Relaxed structures: Pm-3m FeCo(110) on Pnnm OsSb2(010)

5 cells of FeCo(110) on 3 of OsSb2(010), with [1-1-2] along [101]; the film is strained by +4.3% and −2.4% in the plane and −1.1% along its normal. The learned potential PET-MAD placed the film on the substrate, for up to three pairs of terminations. DFT then relaxed up to 6 Å on each side of the interface, with the rest of the substrate held and the rest of the film rigid, and the same atoms of each slab alone.

The interface (30 Co, 30 Fe, 21 Os and 42 Sb atoms), relaxed in r2SCAN+rVV10:
123
Lattice="3.2256 5.95 0 -6.4512 5.95 0 0 0 48" pbc="T T F"
Sb -1.617 4.148 7.082
Sb 1.609 4.148 7.082
Sb -1.616 10.098 7.082
Os -3.227 5.864 8.318
Os -0.002 5.864 8.318
Os -3.227 11.814 8.318
Sb -1.615 1.901 9.037
Sb -4.84 7.851 9.037
Sb -1.615 7.851 9.037
Sb -3.227 4.85 10.613
Sb -0.002 4.85 10.613
Sb -3.228 10.8 10.613
Os -1.616 2.957 11.517
Os -4.841 8.907 11.517
Os -1.616 8.907 11.517
Sb 0 1.079 12.47
Sb -3.226 7.029 12.47
Sb 0 7.029 12.47
Sb -1.613 4.054 13.925
Sb 1.613 4.054 13.925
Sb -1.613 10.004 13.925
Os 0 0 14.874
Os -3.226 5.95 14.874
Os 0 5.95 14.874
Sb -1.613 1.896 15.822
Sb -4.838 7.846 15.822
Sb -1.613 7.846 15.822
Sb -3.226 4.871 17.277
Sb 0 4.871 17.277
Sb -3.226 10.821 17.277
Os -1.613 2.975 18.225
Os 1.613 2.975 18.225
Os -1.613 8.925 18.225
Sb 0 1.079 19.173
Sb -3.226 7.029 19.173
Sb 0 7.029 19.173
Sb -1.613 4.054 20.629
Sb 1.613 4.054 20.629
Sb -1.613 10.004 20.629
Os 0 0 21.577
Os -3.226 5.95 21.577
Os 0 5.95 21.577
Sb -1.613 1.896 22.525
Sb -4.838 7.846 22.525
Sb -1.613 7.846 22.525
Sb -3.226 4.871 23.98
Sb 0 4.871 23.98
Sb -3.226 10.821 23.98
Os -1.621 2.944 24.945
Os 1.619 3.028 24.941
Os -1.606 8.931 24.904
Sb 0.048 1.093 25.903
Sb -3.23 7.048 25.873
Sb -0.05 7 25.918
Sb -1.565 10.129 27.194
Sb -1.66 4.053 27.317
Sb 1.632 4.389 27.342
Os -3.225 5.969 28.29
Os -6.133 5.972 28.421
Os -0.296 5.891 28.472
Sb -1.63 1.726 28.911
Sb -1.707 8.011 28.932
Sb -4.793 8.104 28.956
Fe -1.652 4.787 30.703
Fe 0.971 5.94 30.866
Co -3.871 5.963 30.896
Co -3.241 10.722 30.864
Fe 0.265 1.188 30.967
Co 0.626 3.581 30.996
Fe -0.917 9.578 30.968
Co -1.198 7.13 31.137
Fe -3.447 8.357 31.101
Co -1.957 2.437 31.208
Co -2.889 4.193 32.941
Fe 1.946 4.181 32.912
Fe -5.168 5.364 32.891
Co -0.313 5.353 32.92
Fe -2.581 6.527 32.944
Fe -0.612 3.002 32.981
Co 2.262 6.544 32.958
Co -4.834 7.737 32.961
Fe 0.014 7.735 33.035
Co -2.224 8.938 32.99
Fe 0.331 1.189 34.939
Co 0.673 3.577 34.95
Fe -1.596 4.767 34.929
Fe 0.975 5.948 34.933
Co -3.87 5.954 34.937
Fe -3.539 8.334 34.945
Fe -0.944 9.537 34.949
Co -3.21 10.712 34.93
Co -1.913 2.387 34.968
Co -1.293 7.141 34.962
Fe -0.632 2.979 36.93
Co -2.89 4.169 36.93
Fe 1.948 4.169 36.93
Fe -5.148 5.359 36.93
Co -0.309 5.359 36.93
Fe -2.567 6.549 36.93
Co 2.271 6.549 36.93
Co -4.825 7.739 36.93
Fe 0.013 7.739 36.93
Co -2.245 8.929 36.93
Fe 0.336 1.194 38.909
Co -1.922 2.384 38.909
Co 0.658 3.574 38.909
Fe -1.6 4.764 38.909
Co -3.857 5.954 38.909
Fe 0.981 5.954 38.909
Co -1.277 7.144 38.909
Fe -3.535 8.334 38.909
Fe -0.954 9.524 38.909
Co -3.212 10.714 38.909
Fe -0.632 2.979 40.887
Co -2.89 4.169 40.887
Fe 1.948 4.169 40.887
Fe -5.148 5.359 40.887
Co -0.309 5.359 40.887
Fe -2.567 6.549 40.887
Co 2.271 6.549 40.887
Co -4.825 7.739 40.887
Fe 0.013 7.739 40.887
Co -2.245 8.929 40.887

The strained slab of Pm-3m FeCo(110) alone (30 Co and 30 Fe atoms), relaxed in r2SCAN+rVV10:
60
Lattice="3.2256 5.95 0 -6.4512 5.95 0 0 0 23.04" pbc="T T F"
Fe 0.533 1.116 6.544
Fe -1.403 4.686 6.544
Fe 1.178 5.876 6.544
Fe -3.338 8.256 6.544
Fe -0.757 9.446 6.544
Co -1.725 2.306 6.627
Co 0.855 3.496 6.627
Co -3.661 5.876 6.627
Co -1.08 7.066 6.627
Co -3.015 10.636 6.627
Fe -0.435 2.902 8.516
Co -2.693 4.092 8.537
Fe 2.145 4.092 8.516
Fe -4.951 5.282 8.516
Co -0.113 5.282 8.537
Fe -2.371 6.472 8.516
Co 2.467 6.472 8.537
Co -4.629 7.662 8.537
Fe 0.21 7.662 8.516
Co -2.048 8.852 8.537
Fe 0.533 1.115 10.521
Co -1.725 2.305 10.527
Co 0.856 3.495 10.527
Fe -1.402 4.685 10.521
Co -3.66 5.875 10.527
Fe 1.178 5.875 10.521
Co -1.08 7.065 10.527
Fe -3.338 8.255 10.521
Fe -0.757 9.445 10.521
Co -3.015 10.635 10.527
Fe -0.435 2.901 12.509
Co -2.693 4.091 12.509
Fe 2.146 4.091 12.509
Fe -4.951 5.281 12.509
Co -0.112 5.281 12.509
Fe -2.37 6.471 12.509
Co 2.468 6.471 12.509
Co -4.628 7.661 12.509
Fe 0.21 7.661 12.509
Co -2.048 8.851 12.509
Fe 0.533 1.116 14.488
Co -1.725 2.306 14.488
Co 0.855 3.496 14.488
Fe -1.403 4.686 14.488
Co -3.66 5.876 14.488
Fe 1.178 5.876 14.488
Co -1.08 7.066 14.488
Fe -3.338 8.256 14.488
Fe -0.757 9.446 14.488
Co -3.015 10.636 14.488
Fe -0.435 2.901 16.466
Co -2.693 4.091 16.466
Fe 2.146 4.091 16.466
Fe -4.951 5.281 16.466
Co -0.112 5.281 16.466
Fe -2.37 6.471 16.466
Co 2.468 6.471 16.466
Co -4.628 7.661 16.466
Fe 0.21 7.661 16.466
Co -2.048 8.851 16.466
